Relaxed structures from a DFT study of W on Al's site in ScAl7N8 (Cm)

They can include metastable forms and reference structures, such as a clean host or a free molecule. Learned potentials proposed many of the starting structures, and made any amorphous part.

A periodic cell (Al27N32Sc4W, charge +2, net moment 1 μB), relaxed in HSE06:
64
Lattice="-5.0116 6.3218 5.4805 5.0116 6.3218 -5.4805 -5.0257 6.3218 -5.484" pbc="T T T"
Al 0.007 11.06 -8.21
N -0.628 9.485 -7.402
Al -2.517 9.477 -7.324
Al -2.44 12.642 -7.3
N -0.53 12.642 -7.294
N 1.869 6.32 -5.472
Al -5.003 9.467 -5.464
N -3.041 9.482 -5.468
Sc -0.003 9.525 -5.479
N 2.048 9.475 -5.481
N -2.978 12.642 -5.488
Al -5.003 15.817 -5.464
N -3.041 15.802 -5.468
Al -2.474 11.088 -4.55
Al -2.474 14.196 -4.55
Al -2.522 7.935 -4.509
Al 2.557 7.933 -4.532
N -5.596 7.95 -4.513
N -5.611 10.954 -4.514
N -0.59 11.158 -4.49
N -5.611 14.33 -4.514
N -5.596 17.334 -4.513
N -0.605 7.827 -4.437
Al -4.962 10.969 -2.793
Al -4.962 14.315 -2.793
N -3.091 4.725 -2.72
Al 0.064 4.745 -2.655
N 1.952 4.751 -2.727
Al -5.004 7.902 -2.73
N -3.091 7.916 -2.72
Al 0.064 7.895 -2.655
N 1.952 7.889 -2.727
N -3.074 11.047 -2.732
Al 0.016 11.082 -2.73
N -3.074 14.237 -2.732
N -0.62 6.32 -1.934
N -5.639 9.477 -1.921
Al -7.504 12.642 -1.9
N -5.541 12.642 -1.918
Al -2.503 12.642 -1.875
N -0.624 12.642 -1.89
Al -2.441 3.158 -1.822
N -0.526 3.152 -1.821
Al -2.515 6.32 -1.839
Al -7.529 9.485 -1.843
Al -2.441 9.482 -1.822
N -0.526 9.488 -1.821
Al -4.978 6.32 0.03
N -3.025 6.32 0.016
Sc -0.016 6.32 0.008
Sc -5.014 9.438 0.002
N -2.963 9.487 -0.001
Sc -9.927 12.642 -0.01
N -7.797 12.642 -0.015
W -5.153 12.642 -0.029
Al -2.468 4.724 0.936
Al -2.468 7.916 0.936
Al -2.455 11.029 0.949
N -5.601 7.804 0.99
Al -7.534 11.027 0.972
N -5.617 11.135 1.044
N -3.08 4.75 2.751
Al -4.996 7.88 2.751
N -3.08 7.89 2.751

A periodic cell (Al27N32Sc4W, charge +1, net moment 2 μB), relaxed in HSE06:
64
Lattice="-5.0116 6.3218 5.4805 5.0116 6.3218 -5.4805 -5.0257 6.3218 -5.484" pbc="T T T"
Al 0.001 11.054 -8.214
N -0.631 9.475 -7.413
Al -2.517 9.476 -7.326
Al -2.445 12.642 -7.301
N -0.533 12.642 -7.293
W -0.279 6.316 -5.472
N 1.905 6.32 -5.469
Al -5.009 9.465 -5.462
N -3.054 9.49 -5.471
Sc 0.018 9.534 -5.49
N 2.068 9.471 -5.477
N -2.979 12.642 -5.487
Al -5.009 15.82 -5.463
N -3.055 15.795 -5.471
N -5.589 7.944 -4.515
Al 2.546 7.89 -4.546
Al -2.507 7.962 -4.496
N -5.607 10.953 -4.519
Al -2.474 11.088 -4.546
N -0.591 11.163 -4.494
Al -2.474 14.196 -4.546
N -5.607 14.331 -4.52
N -5.589 17.34 -4.515
N -0.616 7.919 -4.419
Al -4.961 11.002 -2.787
Al -4.961 14.282 -2.788
N -3.099 4.723 -2.709
Al 0.064 4.737 -2.671
N 1.956 4.752 -2.723
Al -5.011 7.908 -2.733
N -3.099 7.917 -2.709
Al 0.063 7.903 -2.672
N 1.955 7.889 -2.723
N -3.067 11.046 -2.731
Al 0.01 11.084 -2.731
N -3.066 14.238 -2.731
N -5.56 12.643 -1.987
N -0.62 6.32 -1.94
N -5.642 9.487 -1.933
Al -7.471 12.642 -1.92
N -0.619 12.642 -1.889
N -0.526 3.148 -1.814
Al -2.437 3.153 -1.819
Al -2.514 6.32 -1.839
Al -7.529 9.486 -1.845
Al -2.437 9.488 -1.819
N -0.526 9.492 -1.814
Al -2.521 12.642 -1.825
Al -4.978 6.32 0.03
N -3.023 6.32 0.019
Sc -0.017 6.32 0.004
Sc -4.994 9.43 -0.01
N -2.944 9.491 0.003
Sc -9.903 12.642 -0.013
N -7.748 12.643 -0.004
Al -2.46 4.717 0.94
Al -2.46 7.923 0.94
Al -2.466 11.072 0.934
N -5.602 7.8 0.986
Al -7.518 11.001 0.984
N -5.627 11.042 1.063
N -3.091 4.746 2.748
Al -5.002 7.878 2.75
N -3.091 7.894 2.748

A periodic cell (Al27N32Sc4W, net moment 3 μB), relaxed in HSE06:
64
Lattice="-5.0116 6.3218 5.4805 5.0116 6.3218 -5.4805 -5.0257 6.3218 -5.484" pbc="T T T"
Al 0.008 11.068 -8.218
N -0.654 9.516 -7.457
Al -2.523 9.481 -7.333
Al -2.448 12.639 -7.296
N -0.538 12.645 -7.292
W -0.197 6.436 -5.544
Sc -0.001 9.41 -5.525
Al -5.011 9.456 -5.472
N -3.062 9.482 -5.476
N 2.072 9.462 -5.485
N -2.971 12.638 -5.479
N -3.036 15.81 -5.465
Sc -5.037 12.639 -5.436
Al -4.995 15.831 -5.443
Al -2.454 11.069 -4.553
N -5.586 7.942 -4.508
Al 2.547 7.889 -4.549
Al -2.512 7.954 -4.479
N -5.618 10.929 -4.53
N -0.578 11.122 -4.517
Al -2.469 14.201 -4.546
N -5.601 14.348 -4.512
N -5.585 17.354 -4.517
N -0.669 7.929 -4.304
Al -4.971 10.988 -2.8
Al 0.005 11.062 -2.752
N -3.089 4.735 -2.715
Al 0.05 4.75 -2.681
N 1.945 4.76 -2.72
Al -5.016 7.908 -2.721
N -3.115 7.916 -2.686
N 1.951 7.886 -2.715
N -3.067 11.038 -2.738
N -3.063 14.239 -2.74
Al -4.975 14.277 -2.745
Al 0.05 7.898 -2.63
N -5.585 12.613 -2.073
N -0.617 6.311 -1.884
N -5.647 9.484 -1.928
Al -7.471 12.638 -1.929
N -0.615 12.634 -1.916
N -0.526 3.14 -1.821
Al -2.438 3.153 -1.824
Al -2.508 6.322 -1.824
Al -7.53 9.488 -1.844
Al -2.439 9.486 -1.808
N -0.528 9.5 -1.782
Al -2.514 12.643 -1.838
Al -4.981 6.298 0.031
N -3.025 6.318 0.029
Sc -5.013 9.463 0.009
N -2.955 9.494 0.011
Sc -9.915 12.645 -0.03
N -3.05 12.629 0.006
N -7.773 12.66 -0.022
Al -2.475 4.702 0.933
Al -2.455 7.928 0.941
Al -2.461 11.067 0.942
N -5.599 7.795 0.976
Al -7.473 11.04 0.977
N -5.602 11.089 1.064
N -3.1 4.736 2.743
Al -5.001 7.876 2.737
N -3.095 7.896 2.742

A periodic cell (Al27N32Sc4W, charge -1, net moment 2 μB), relaxed in HSE06:
64
Lattice="-5.0116 6.3218 5.4805 5.0116 6.3218 -5.4805 -5.0257 6.3218 -5.484" pbc="T T T"
Al 0.012 11.065 -8.187
N -0.661 9.518 -7.426
Al -2.529 9.483 -7.323
Al -2.452 12.643 -7.297
N -0.546 12.643 -7.291
Al -2.529 15.802 -7.323
N 2.151 6.32 -5.452
Sc -0.006 9.308 -5.493
Al -4.987 9.457 -5.452
N -3.039 9.461 -5.466
N 2.071 9.46 -5.471
N -2.943 12.642 -5.47
Al -4.987 15.827 -5.452
N -3.038 15.823 -5.465
Sc -5.011 12.642 -5.391
Al -2.429 11.054 -4.565
Al -2.431 14.229 -4.563
Al -2.497 7.872 -4.493
Al 2.574 7.913 -4.517
N -5.572 7.971 -4.48
N -5.609 10.927 -4.509
N -0.555 11.1 -4.548
N -5.61 14.357 -4.509
N -5.571 17.312 -4.48
N -0.662 7.787 -4.337
Al -4.973 10.966 -2.76
N -3.055 11.03 -2.761
Al 0.008 11.056 -2.776
Al -4.974 14.323 -2.762
N -3.057 14.251 -2.758
N -3.101 4.735 -2.68
Al 0.021 4.775 -2.657
N 1.932 4.759 -2.708
Al -5 7.899 -2.706
N -3.102 7.905 -2.679
Al 0.019 7.865 -2.662
N 1.931 7.882 -2.709
N -5.666 12.644 -2.111
N -0.606 12.642 -1.985
N -5.672 9.446 -1.946
Al -7.57 12.643 -1.901
Al -2.505 12.639 -1.86
N -0.525 3.142 -1.797
Al -2.436 3.157 -1.81
Al -2.5 6.32 -1.801
N -0.614 6.321 -1.812
Al -2.435 9.483 -1.811
N -0.525 9.498 -1.798
W -4.991 12.637 -0.308
Al -4.984 6.32 0.031
N -3.03 6.321 0.043
N -2.943 9.503 0.008
Sc -5.021 9.652 -0.012
N -7.959 12.642 -0.037
Sc -0.03 12.642 -0.029
Al -2.472 4.704 0.935
N -5.568 7.862 0.933
Al -2.473 7.937 0.935
Al -2.437 11.049 0.964
Al -7.506 11.09 0.987
N -5.67 11.174 1.149
N -3.104 4.728 2.735
Al -5.004 7.906 2.705
N -3.105 7.913 2.735

A periodic cell (Al27N32Sc4W, charge -2, net moment 3 μB), relaxed in HSE06:
64
Lattice="-5.0116 6.3218 5.4805 5.0116 6.3218 -5.4805 -5.0257 6.3218 -5.484" pbc="T T T"
Al 0.013 11.037 -8.184
N -0.672 9.498 -7.421
Al -2.537 9.467 -7.331
Al -2.457 12.633 -7.324
N -0.551 12.633 -7.311
Al -2.537 15.798 -7.331
Sc 0.024 9.274 -5.511
N -3.054 9.461 -5.484
N 2.11 9.486 -5.48
N -2.926 12.633 -5.493
N -3.054 15.805 -5.484
N 2.349 6.312 -5.445
Al -4.987 9.477 -5.446
Sc -4.993 12.633 -5.405
Al -4.988 15.789 -5.447
Al -2.418 11.035 -4.584
N -0.546 11.086 -4.567
Al -2.417 14.231 -4.584
Al -2.542 7.85 -4.518
Al 2.602 7.946 -4.529
N -5.552 8.004 -4.468
N -5.59 10.95 -4.484
N -5.59 14.316 -4.484
N -5.552 17.262 -4.468
N -0.712 7.779 -4.367
N -3.037 11.016 -2.786
Al 0.012 11.047 -2.794
N -3.037 14.251 -2.786
N -3.108 4.725 -2.678
N 1.916 4.746 -2.736
Al -0.007 4.764 -2.695
Al -4.998 7.908 -2.704
N -3.108 7.897 -2.678
Al -0.007 7.859 -2.694
N 1.916 7.876 -2.736
Al -4.975 11.012 -2.688
Al -4.974 14.253 -2.688
N -5.695 12.633 -2.039
N -0.599 12.633 -2.028
N -5.684 9.446 -1.94
Al -7.566 12.633 -1.857
Al -2.496 12.633 -1.895
Al -2.428 3.149 -1.826
N -0.519 3.14 -1.807
Al -2.505 6.311 -1.809
N -0.617 6.311 -1.832
Al -2.429 9.473 -1.826
N -0.52 9.483 -1.807
W -4.772 12.634 -0.221
Al -4.985 6.311 0.02
N -3.028 6.311 0.034
N -2.9 9.458 0.001
Sc -4.987 9.67 -0.031
N -8.077 12.633 -0.026
Sc -0.161 12.633 -0.034
Al -2.45 4.717 0.945
N -5.558 7.859 0.913
Al -2.45 7.905 0.944
Al -2.409 10.999 0.951
Al -7.553 11.094 0.963
N -5.723 11.166 1.112
N -3.108 4.723 2.733
Al -5 7.898 2.687
N -3.107 7.9 2.732

A periodic cell (Al27N32Sc4W, charge -3, net moment 4 μB), relaxed in HSE06:
64
Lattice="-5.0116 6.3218 5.4805 5.0116 6.3218 -5.4805 -5.0257 6.3218 -5.484" pbc="T T T"
Al -0.007 11.025 -8.157
N -0.66 9.472 -7.368
Al -2.532 9.476 -7.308
Al -2.457 12.642 -7.317
N -0.557 12.642 -7.292
Al -2.53 15.81 -7.306
Sc 0.078 9.227 -5.464
N -3.09 9.478 -5.476
N 2.161 9.556 -5.49
N -2.905 12.642 -5.476
N -3.087 15.808 -5.474
Al -5.022 9.495 -5.423
Sc -4.968 12.643 -5.407
Al -5.018 15.789 -5.422
Al 2.534 7.954 -4.576
Al -2.41 11.027 -4.578
N -0.537 11.076 -4.558
Al -2.41 14.256 -4.578
Al -2.601 7.849 -4.517
N -5.578 10.991 -4.45
N -5.583 8.041 -4.429
N -5.577 14.293 -4.449
N -5.58 17.243 -4.428
N -0.793 7.784 -4.349
N -3.036 11.024 -2.778
Al 0.037 11.053 -2.787
N -3.035 14.259 -2.779
N -3.132 4.738 -2.663
Al -0.021 4.774 -2.702
N 1.911 4.755 -2.72
Al -5.02 7.938 -2.677
N -3.134 7.904 -2.663
Al -0.019 7.867 -2.703
N 1.913 7.888 -2.713
Al -4.974 11.062 -2.651
Al -4.974 14.221 -2.646
N -0.566 12.642 -2.058
N -5.669 9.492 -1.887
N -5.669 12.64 -1.918
Al -2.449 12.642 -1.928
Al -2.425 3.171 -1.827
N -0.517 3.15 -1.805
Al -2.521 6.321 -1.8
N -0.626 6.321 -1.823
Al -2.425 9.47 -1.826
N -0.517 9.491 -1.802
Al -7.538 12.642 -1.795
Al -4.991 6.32 0.039
N -3.035 6.321 0.049
N -2.854 9.408 -0.009
Sc -4.936 9.732 0.019
N -8.157 12.643 -0.01
W -4.582 12.645 -0.022
N -2.482 12.639 -0.04
Sc -0.261 12.642 -0.013
N -5.549 7.886 0.922
Al -2.472 11.006 0.903
Al -2.436 4.749 0.962
Al -2.435 7.893 0.962
Al -7.611 11.116 0.964
N -5.802 11.182 1.128
Al -4.975 7.909 2.694
N -3.085 4.736 2.751
N -3.085 7.905 2.751

A periodic cell (Al27N32Sc4W, charge -5), relaxed in HSE06:
64
Lattice="-5.0116 6.3218 5.4805 5.0116 6.3218 -5.4805 -5.0257 6.3218 -5.484" pbc="T T T"
Al -0.004 11.009 -8.166
N -0.675 9.483 -7.371
Al -2.538 9.46 -7.325
Al -2.452 12.642 -7.343
N -0.548 12.642 -7.314
Al -2.538 15.824 -7.325
N -3.186 6.32 -5.465
Sc 0.116 9.223 -5.497
N -3.091 9.469 -5.502
N 2.204 9.591 -5.487
N -2.893 12.642 -5.508
N -3.09 15.816 -5.501
N 2.57 6.32 -5.417
Al -5.018 9.527 -5.4
Sc -4.956 12.642 -5.375
Al -5.018 15.758 -5.4
Al 2.535 7.969 -4.592
Al -2.384 11.016 -4.618
N -0.519 11.088 -4.593
Al -2.383 14.269 -4.618
Al -2.594 7.852 -4.528
N -0.785 7.81 -4.363
N -5.569 8.065 -4.429
N -5.542 11.011 -4.392
N -5.541 14.273 -4.392
N -5.569 17.22 -4.429
N -2.946 10.965 -2.851
N -2.946 14.319 -2.85
Al -0.035 11.053 -2.795
N -3.127 4.749 -2.663
N 1.909 4.749 -2.728
Al -0.017 4.775 -2.716
N -3.127 7.891 -2.663
Al -0.017 7.866 -2.716
N 1.909 7.892 -2.727
Al -5.016 7.953 -2.685
Al -4.894 11.148 -2.459
Al -4.894 14.136 -2.459
N -5.887 12.642 -1.951
N -0.621 12.642 -2.041
N -5.687 9.48 -1.891
Al -2.61 12.642 -1.866
Al -2.411 3.176 -1.838
N -0.51 3.174 -1.793
Al -2.506 6.321 -1.796
N -0.614 6.321 -1.821
Al -2.411 9.465 -1.838
N -0.51 9.466 -1.793
Al -7.671 12.642 -1.8
W -4.585 12.642 -0.117
Al -4.967 6.32 0.022
N -2.808 9.371 -0.007
Sc -4.896 9.739 -0.016
Sc -0.316 12.642 -0.003
N -3.01 6.321 0.053
N -5.53 7.874 0.888
Al -2.476 10.994 0.888
Al -2.398 4.763 0.999
Al -2.398 7.878 0.999
Al -7.606 11.111 0.953
N -5.796 11.153 1.117
N -3.161 4.72 2.739
Al -5.047 7.91 2.686
N -3.161 7.92 2.739

A periodic cell (Al27N32Sc4W, charge -4, net moment 3 μB), relaxed in HSE06:
64
Lattice="-5.0116 6.3218 5.4805 5.0116 6.3218 -5.4805 -5.0257 6.3218 -5.484" pbc="T T T"
Al -0.028 11.018 -8.152
N -0.642 9.45 -7.353
Al -2.516 9.461 -7.278
Al -2.442 12.642 -7.289
N -0.549 12.642 -7.276
N -3.118 9.48 -5.464
N 2.188 9.563 -5.495
N -2.904 12.642 -5.451
N -3.117 15.805 -5.464
W 0.44 6.321 -5.365
Sc 0.098 9.221 -5.448
Al -5.049 9.492 -5.439
Sc -4.967 12.642 -5.431
Al -5.049 15.792 -5.439
Al 2.478 7.92 -4.563
Al -2.414 11.02 -4.573
N -0.536 11.074 -4.562
Al -2.414 14.265 -4.573
Al -2.654 7.852 -4.521
N -5.569 10.996 -4.458
N -5.569 14.289 -4.458
N -0.866 7.821 -4.368
N -5.598 8.041 -4.424
N -5.598 17.244 -4.424
Al 0.037 4.829 -2.781
Al 0.037 7.812 -2.781
N -3.035 11.023 -2.772
Al 0.048 11.042 -2.791
N -3.035 14.261 -2.772
N -3.157 4.74 -2.658
Al -5.04 7.945 -2.671
N -3.157 7.901 -2.658
Al -4.973 11.074 -2.66
Al -4.973 14.211 -2.66
N 1.97 4.732 -2.646
N 1.97 7.909 -2.646
N -0.543 12.642 -2.088
N -5.654 9.513 -1.873
N -5.665 12.642 -1.939
Al -2.425 12.642 -1.948
Al -2.409 3.187 -1.833
N -0.504 3.169 -1.832
Al -2.523 6.32 -1.809
N -0.633 6.32 -1.84
Al -7.528 9.501 -1.797
Al -2.409 9.454 -1.833
N -0.503 9.472 -1.832
Al -7.523 12.642 -1.794
N -2.446 12.642 -0.103
Al -4.984 6.321 0.045
N -2.823 9.399 -0.015
Sc -4.913 9.742 0.033
N -8.185 12.642 -0.022
Sc -0.297 12.642 -0.023
N -3.03 6.32 0.053
N -5.548 7.889 0.918
Al -2.534 11.042 0.918
Al -2.423 4.748 0.963
Al -2.423 7.893 0.963
Al -7.666 11.111 0.959
N -5.878 11.142 1.112
Al -4.964 7.921 2.69
N -3.075 4.734 2.752
N -3.075 7.907 2.752

A periodic cell (Al27N32Sc4W, charge -1), relaxed in HSE06:
64
Lattice="-5.0116 6.3218 5.4805 5.0116 6.3218 -5.4805 -5.0257 6.3218 -5.484" pbc="T T T"
Al 0.012 11.079 -8.195
N -0.644 9.535 -7.433
Al -2.508 9.484 -7.329
Al -2.437 12.642 -7.293
N -0.535 12.641 -7.283
Sc -0.01 9.28 -5.493
N -3.028 9.457 -5.468
N 2.07 9.454 -5.479
N -2.933 12.642 -5.466
N -3.027 15.827 -5.468
Al -4.984 9.441 -5.444
Sc -5.001 12.643 -5.364
Al -4.984 15.844 -5.446
Al 2.549 7.881 -4.558
Al -2.413 11.053 -4.568
Al -2.411 14.231 -4.568
N -5.579 7.93 -4.5
Al -2.459 7.894 -4.48
N -5.599 10.913 -4.499
N -0.539 11.095 -4.546
N -5.6 14.373 -4.502
N -5.579 17.353 -4.499
N -0.65 7.801 -4.272
Al -4.949 10.932 -2.753
N -3.035 11.031 -2.765
Al 0.022 11.051 -2.776
N -3.037 14.252 -2.764
Al -4.948 14.353 -2.761
N -3.101 4.739 -2.681
N 1.955 4.764 -2.715
Al -4.998 7.88 -2.716
N -3.099 7.899 -2.683
N 1.954 7.875 -2.715
Al 0.049 4.774 -2.619
Al 0.048 7.867 -2.622
N -5.597 12.649 -2.133
N -5.656 9.421 -1.957
N -0.584 12.642 -1.964
Al -7.519 12.641 -1.934
Al -2.471 12.64 -1.874
N -0.511 3.137 -1.784
Al -2.425 3.16 -1.812
Al -2.485 6.32 -1.799
N -0.595 6.321 -1.779
Al -7.518 9.478 -1.85
Al -2.425 9.48 -1.813
N -0.511 9.505 -1.785
W -5.208 12.631 -0.301
Al -4.969 6.322 0.035
N -3.014 6.32 0.046
N -2.942 9.508 0
Sc -5.025 9.692 -0.019
Sc -9.947 12.642 -0.044
N -7.825 12.641 -0.049
N -3.01 12.642 -0.042
Al -2.465 4.693 0.929
N -5.551 7.869 0.935
Al -2.467 7.948 0.928
Al -2.464 11.08 0.92
Al -7.473 11.067 1.001
N -5.665 11.166 1.215
N -3.087 4.73 2.733
Al -4.99 7.912 2.704
N -3.087 7.91 2.733

A periodic cell (Al27N32Sc4W, charge -3), relaxed in HSE06:
64
Lattice="-5.0116 6.3218 5.4805 5.0116 6.3218 -5.4805 -5.0257 6.3218 -5.484" pbc="T T T"
Al 0.009 11.019 -8.159
N -0.662 9.464 -7.387
Al -2.536 9.444 -7.293
Al -2.456 12.642 -7.307
N -0.552 12.642 -7.304
W 0.654 6.324 -5.468
Sc 0.059 9.256 -5.482
N -3.091 9.465 -5.478
N 2.141 9.537 -5.469
N -2.922 12.642 -5.479
N -3.09 15.82 -5.478
N 2.53 6.32 -5.392
Al -5.011 9.507 -5.439
Sc -4.99 12.642 -5.415
Al -5.011 15.777 -5.439
Al -2.425 11.024 -4.592
N -0.549 11.084 -4.57
Al -2.425 14.26 -4.591
Al -2.569 7.85 -4.527
Al 2.598 8.012 -4.466
N -5.593 10.984 -4.461
N -5.593 14.3 -4.46
N -0.761 7.816 -4.396
N -5.56 8.042 -4.44
N -5.559 17.243 -4.439
N -3.043 10.993 -2.811
Al -0.006 11.057 -2.782
N -3.043 14.292 -2.811
N -3.12 4.741 -2.668
N 1.934 4.724 -2.67
Al -0.001 4.796 -2.744
Al -0.001 7.845 -2.744
Al -5.002 7.943 -2.679
N -3.12 7.9 -2.668
N 1.934 7.917 -2.67
Al -4.986 11.093 -2.645
Al -4.986 14.19 -2.644
N -5.733 12.641 -1.962
N -0.646 12.642 -2.029
N -5.674 9.499 -1.906
Al -2.562 12.642 -1.931
Al -2.429 3.17 -1.827
N -0.527 3.164 -1.812
Al -2.51 6.32 -1.807
N -0.62 6.32 -1.844
Al -7.548 9.519 -1.812
Al -2.43 9.471 -1.827
N -0.527 9.477 -1.811
Al -7.55 12.642 -1.803
Al -4.993 6.32 0.027
N -3.038 6.321 0.04
N -2.872 9.427 0.012
Sc -4.954 9.706 -0.002
N -8.149 12.642 -0.004
Sc -0.211 12.642 -0.012
N -5.561 7.878 0.91
Al -2.449 4.754 0.973
Al -2.449 7.887 0.973
Al -2.412 10.951 1.015
Al -7.579 11.113 0.954
N -5.771 11.147 1.084
Al -5.018 7.906 2.698
N -3.129 4.74 2.751
N -3.129 7.901 2.751

A periodic cell (Al27N32Sc4W, charge -2, net moment 1 μB), relaxed in HSE06:
64
Lattice="-5.0116 6.3218 5.4805 5.0116 6.3218 -5.4805 -5.0257 6.3218 -5.484" pbc="T T T"
Al 0.024 11.074 -8.191
N -0.647 9.536 -7.443
Al -2.507 9.477 -7.327
Al -2.435 12.642 -7.288
N -0.53 12.642 -7.284
N 2.123 6.32 -5.463
Sc 0.002 9.259 -5.51
N 2.084 9.449 -5.475
N -3.027 9.459 -5.469
N -2.935 12.642 -5.464
N -3.027 15.825 -5.469
Al -4.977 9.442 -5.443
Al -4.976 15.843 -5.444
Sc -5.005 12.642 -5.342
Al -2.41 11.052 -4.567
N -0.539 11.094 -4.56
Al -2.41 14.232 -4.567
N -5.555 7.944 -4.486
Al -2.454 7.887 -4.491
Al 2.568 7.879 -4.538
N -5.599 10.902 -4.504
N -5.599 14.383 -4.504
N -5.555 17.34 -4.486
N -0.649 7.829 -4.266
N -3.031 11.027 -2.769
Al 0.002 11.05 -2.784
N -3.032 14.257 -2.769
N -3.091 4.742 -2.677
N 1.958 4.762 -2.699
Al -4.988 7.888 -2.711
N -3.091 7.899 -2.678
N 1.958 7.878 -2.699
Al -4.952 10.965 -2.739
Al -4.952 14.32 -2.74
Al 0.052 4.771 -2.625
Al 0.052 7.869 -2.626
N -5.69 12.643 -2.225
N -5.659 9.426 -1.963
Al -7.55 12.642 -1.954
N -0.604 12.642 -1.984
N -0.512 3.135 -1.779
Al -2.422 3.155 -1.81
Al -2.474 6.32 -1.798
N -0.586 6.32 -1.773
Al -7.518 9.485 -1.846
Al -2.421 9.485 -1.81
N -0.512 9.505 -1.779
Al -2.525 12.642 -1.827
W -5.233 12.639 -0.346
N -7.86 12.642 -0.058
Al -4.965 6.32 0.033
N -3.007 6.32 0.048
N -2.928 9.514 0.005
Sc -5.009 9.704 -0.03
Al -2.461 4.686 0.934
N -5.551 7.868 0.921
Al -2.461 7.955 0.933
Al -2.444 11.083 0.943
Al -7.465 11.075 0.99
N -5.661 11.133 1.216
N -3.115 4.716 2.723
Al -5.009 7.912 2.696
N -3.115 7.924 2.723
Sc -4.974 6.32 5.432

A periodic cell (Al27N32Sc4W, net moment 1 μB), relaxed in HSE06:
64
Lattice="-5.0116 6.3218 5.4805 5.0116 6.3218 -5.4805 -5.0257 6.3218 -5.484" pbc="T T T"
Al 0.016 11.057 -8.181
N -0.643 9.499 -7.407
Al -2.518 9.482 -7.323
Al -2.444 12.642 -7.307
N -0.543 12.642 -7.296
Al -2.517 15.802 -7.323
Sc -0.013 9.321 -5.469
Al -4.98 9.467 -5.456
N -3.032 9.464 -5.466
N 2.069 9.477 -5.478
N -2.928 12.642 -5.477
Al -4.98 15.817 -5.456
N -3.032 15.82 -5.466
Sc -4.994 12.642 -5.415
Al -2.427 11.053 -4.568
Al -2.427 14.231 -4.568
Al -2.522 7.861 -4.497
N -5.573 7.981 -4.481
Al 2.589 7.951 -4.531
N -5.602 10.945 -4.507
N -0.549 11.099 -4.535
N -5.602 14.339 -4.507
N -5.573 17.303 -4.481
N -0.681 7.734 -4.354
Al -4.97 10.964 -2.771
N -3.056 11.039 -2.752
Al 0.049 11.056 -2.773
N -3.056 14.245 -2.752
Al -4.97 14.32 -2.771
N -3.102 4.732 -2.683
Al 0.015 4.779 -2.665
N 1.934 4.759 -2.733
Al -4.996 7.905 -2.701
N -3.102 7.908 -2.683
Al 0.015 7.861 -2.665
N 1.934 7.882 -2.733
N -5.546 12.642 -1.977
Al -2.419 12.642 -1.956
N -0.568 12.642 -1.991
N -5.654 9.464 -1.927
Al -7.514 12.642 -1.859
N -0.515 3.145 -1.811
Al -2.433 3.165 -1.816
Al -2.504 6.32 -1.806
N -0.613 6.32 -1.823
Al -2.433 9.476 -1.816
N -0.515 9.495 -1.811
W -4.852 12.642 -0.171
Al -4.982 6.32 0.029
N -3.031 6.32 0.037
N -2.943 9.485 0.002
Sc -5.024 9.641 0.011
N -7.992 12.642 -0.03
N -2.864 12.642 -0.05
Sc -0.028 12.642 -0.024
Al -2.465 4.72 0.931
N -5.56 7.863 0.945
Al -2.465 7.921 0.931
Al -2.423 11.011 0.949
Al -7.533 11.101 0.983
N -5.693 11.228 1.127
N -3.061 4.743 2.745
Al -4.963 7.906 2.708
N -3.061 7.897 2.745

A periodic cell (Al27N32Sc4W, charge +3), relaxed in DD-RSH-CAM:
64
Lattice="-5.0116 6.3218 5.4805 5.0116 6.3218 -5.4805 -5.0257 6.3218 -5.484" pbc="T T T"
Al 0.016 11.064 -8.213
N -0.631 9.495 -7.408
Al -2.518 9.469 -7.32
Al -2.435 12.642 -7.298
N -0.527 12.642 -7.297
N -2.864 6.32 -5.481
W -0.024 6.318 -5.474
N 1.849 6.32 -5.46
Al -4.999 9.479 -5.464
N -3.031 9.477 -5.464
Sc -0.005 9.549 -5.496
N 2.047 9.484 -5.483
N -2.977 12.642 -5.49
Al -5 15.805 -5.464
N -3.031 15.807 -5.464
Al -2.473 11.088 -4.554
Al -2.474 14.196 -4.554
N -0.574 7.785 -4.497
Al -2.556 7.917 -4.522
N -5.599 7.967 -4.511
Al 2.582 8.002 -4.488
N -5.611 10.965 -4.506
N -0.593 11.159 -4.487
N -5.611 14.32 -4.506
N -5.599 17.317 -4.511
Al -4.965 10.954 -2.79
Al -4.965 14.33 -2.791
N -3.079 4.724 -2.729
N 1.94 4.746 -2.723
Al -4.996 7.899 -2.732
N -3.079 7.916 -2.729
N 1.94 7.894 -2.723
N -3.085 11.046 -2.732
Al 0.021 11.083 -2.733
N -3.085 14.238 -2.732
Al 0.06 4.746 -2.644
Al 0.06 7.894 -2.645
N -0.623 6.32 -1.954
N -5.642 9.467 -1.928
Al -7.531 12.642 -1.866
Al -2.489 12.642 -1.941
N -0.633 12.642 -1.903
Al -2.438 3.16 -1.826
N -0.525 3.156 -1.828
Al -2.517 6.32 -1.842
Al -7.53 9.493 -1.839
Al -2.438 9.48 -1.826
N -0.525 9.484 -1.829
N -5.549 12.642 -1.819
Al -4.982 6.32 0.033
N -3.027 6.32 0.009
Sc -0.014 6.32 0.001
Sc -5.016 9.414 -0.016
N -2.964 9.478 -0.003
Sc -9.977 12.642 -0.01
Al -2.466 4.738 0.94
Al -2.466 7.903 0.94
N -5.605 7.803 0.993
Al -7.568 11.045 0.958
Al -2.43 10.961 0.992
N -5.586 11.176 0.984
Al -4.991 7.879 2.747
N -3.076 4.756 2.756
N -3.076 7.884 2.756
